Relaxed structures: In0.1875Al0.1875Ga0.625As/CdS on In0.1875Al0.1875Ga0.625As(110)

Each layer is strained to the substrate's lattice, and an alloy is one quasirandom cell.

Bulk In0.1875Al0.1875Ga0.625As, strained in its (110) plane (3 Al, 16 As, 10 Ga and 3 In atoms), relaxed in r2SCAN+rVV10:
32
Lattice="8.1105 0 0 0 11.47 0 0 0 8.1128" pbc="T T T"
As 2.118 4.301 0.92
As 5.989 4.214 1.017
Ga 4.073 5.748 0.992
In 8.088 5.758 1.005
As 2.119 9.949 1.014
As 5.995 9.927 1.006
Ga 4.071 11.432 0.988
In 8.1 11.448 0.995
As 4.148 1.321 3.046
As 8.014 1.434 3.139
In 2.062 2.864 3.074
Al 6.046 2.86 3.075
As 4.056 7.144 3.052
As -0.001 7.255 3.14
Al 2.06 8.597 3.073
Al 6.051 8.594 3.075
As 6.068 4.325 5.069
Ga 4.07 5.759 5.086
Ga 8.09 5.771 5.096
As 6.071 10.037 5.082
As 2.04 10.058 5.068
Ga 4.068 11.447 5.086
Ga 8.097 11.458 5.097
As 2.034 4.41 5.16
As 0.004 1.522 7.011
As 8.101 7.278 7.016
As 4.057 1.412 7.082
Ga 2.063 2.875 7.061
Ga 6.051 2.872 7.066
As 4.071 7.171 7.084
Ga 2.063 8.609 7.065
Ga 6.053 8.608 7.066

Bulk CdS, strained in its (110) plane (CdS), relaxed in r2SCAN+rVV10:
{"group": "Imm2", "cell": {"a": 4.055, "b": 4.248, "c": 5.735}, "sites": [["Cd", "2a", 0, 0, 0.0058], ["S", "2b", 0, 0.5, 0.2442]]}

A superlattice of the two layers (6 Al, 32 As, 32 Cd, 20 Ga, 6 In and 32 S atoms), relaxed in r2SCAN:
128
Lattice="8.1105 0 0 0 11.47 0 0 0 33.216" pbc="T T T"
As 2.12 4.445 0.923
Ga 4.081 0.03 1.09
In 8.094 0.056 1.063
As 5.987 4.37 1.093
Ga 4.066 5.843 1.08
In 8.094 5.865 1.058
As 5.995 10.036 1.062
As 2.123 10.084 1.09
As 4.149 1.505 3.062
As 8.016 1.615 3.137
Al 6.048 3.04 3.131
In 2.062 3.051 3.096
As 4.053 7.322 3.077
As 0.001 7.428 3.149
Al 2.058 8.772 3.136
Al 6.053 8.762 3.132
Ga 4.066 0.149 5.102
Ga 8.095 0.16 5.104
As 6.067 4.494 5.123
Ga 4.067 5.925 5.108
Ga 8.092 5.936 5.112
As 2.037 10.23 5.12
As 6.07 10.208 5.128
As 2.034 4.574 5.199
As 0 1.689 7.027
As 8.099 7.443 7.036
As 4.055 1.582 7.099
Ga 2.059 3.043 7.103
Ga 6.05 3.04 7.11
As 4.067 7.343 7.103
Ga 2.058 8.779 7.108
Ga 6.053 8.778 7.11
Ga 4.067 0.131 9.111
In 8.098 0.15 9.128
As 2.116 4.461 9.084
Ga 4.066 5.916 9.118
In 8.086 5.923 9.142
As 5.984 4.384 9.169
As 2.115 10.12 9.166
As 5.992 10.098 9.162
As 4.148 1.484 11.164
Al 6.04 3.029 11.223
As 4.05 7.309 11.171
Al 2.058 8.765 11.22
Al 6.044 8.761 11.229
As 8.012 1.61 11.271
In 2.066 3.036 11.258
As 8.107 7.43 11.272
Ga 4.064 0.146 13.203
Ga 8.089 0.157 13.22
As 6.07 4.507 13.214
Ga 4.067 5.947 13.214
Ga 8.084 5.957 13.231
As 2.026 10.228 13.216
As 6.073 10.2 13.244
As 2.023 4.595 13.349
As 4.049 1.616 15.146
Ga 6.083 2.973 15.143
As 8.108 1.603 15.18
Ga 2.019 2.98 15.187
As 4.058 7.363 15.187
As 8.098 7.351 15.219
Ga 2.02 8.711 15.159
Ga 6.082 8.715 15.194
S 2.028 4.122 17.233
S 6.076 4.13 17.185
Cd 0.002 5.692 17.201
Cd 4.048 5.704 17.174
S 2.027 9.881 17.193
S 6.075 9.896 17.214
Cd 0.001 11.454 17.196
Cd 4.047 11.465 17.166
Cd 6.079 2.721 19.327
Cd 2.029 8.456 19.325
Cd 6.079 8.455 19.331
S 4.057 1.217 19.394
S 8.106 1.224 19.408
Cd 2.029 2.709 19.362
S 4.054 6.955 19.389
S 8.109 6.961 19.4
S 2.03 4.094 21.48
S 6.082 4.086 21.467
Cd 4.059 5.596 21.52
Cd 8.108 5.591 21.521
S 2.03 9.818 21.468
S 6.082 9.818 21.471
Cd -0.001 11.318 21.524
Cd 4.057 11.323 21.522
S 0.001 1.227 23.637
S 4.058 1.218 23.647
Cd 2.033 2.725 23.605
Cd 6.081 2.73 23.606
S 0.002 6.964 23.637
S 4.058 6.956 23.647
Cd 2.033 8.464 23.607
Cd 6.082 8.463 23.605
S 2.034 4.098 25.729
S 6.083 4.089 25.745
S 2.033 9.821 25.746
S 6.084 9.824 25.739
Cd 0.001 5.594 25.762
Cd 4.061 5.602 25.788
Cd 0.003 11.323 25.761
Cd 4.058 11.33 25.786
Cd 2.034 2.721 27.84
S 0.004 1.224 27.883
S 4.06 1.22 27.921
Cd 6.085 2.726 27.874
S 0.004 6.956 27.89
S 4.061 6.954 27.928
Cd 2.033 8.46 27.878
Cd 6.087 8.458 27.863
S 2.041 4.084 29.963
S 6.081 4.079 30.012
Cd 0.005 5.57 30.013
S 2.041 9.83 30.005
S 6.083 9.846 29.974
Cd 0.011 11.325 30.013
Cd 4.061 5.584 30.065
Cd 4.057 11.336 30.066
S 0 1.325 32.093
S 0.002 7.083 32.057
Cd 2.079 2.801 32.15
Cd 6.048 2.833 32.228
S 4.076 6.963 32.223
Cd 2.076 8.564 32.209
Cd 6.054 8.569 32.158
S 4.071 1.195 32.259
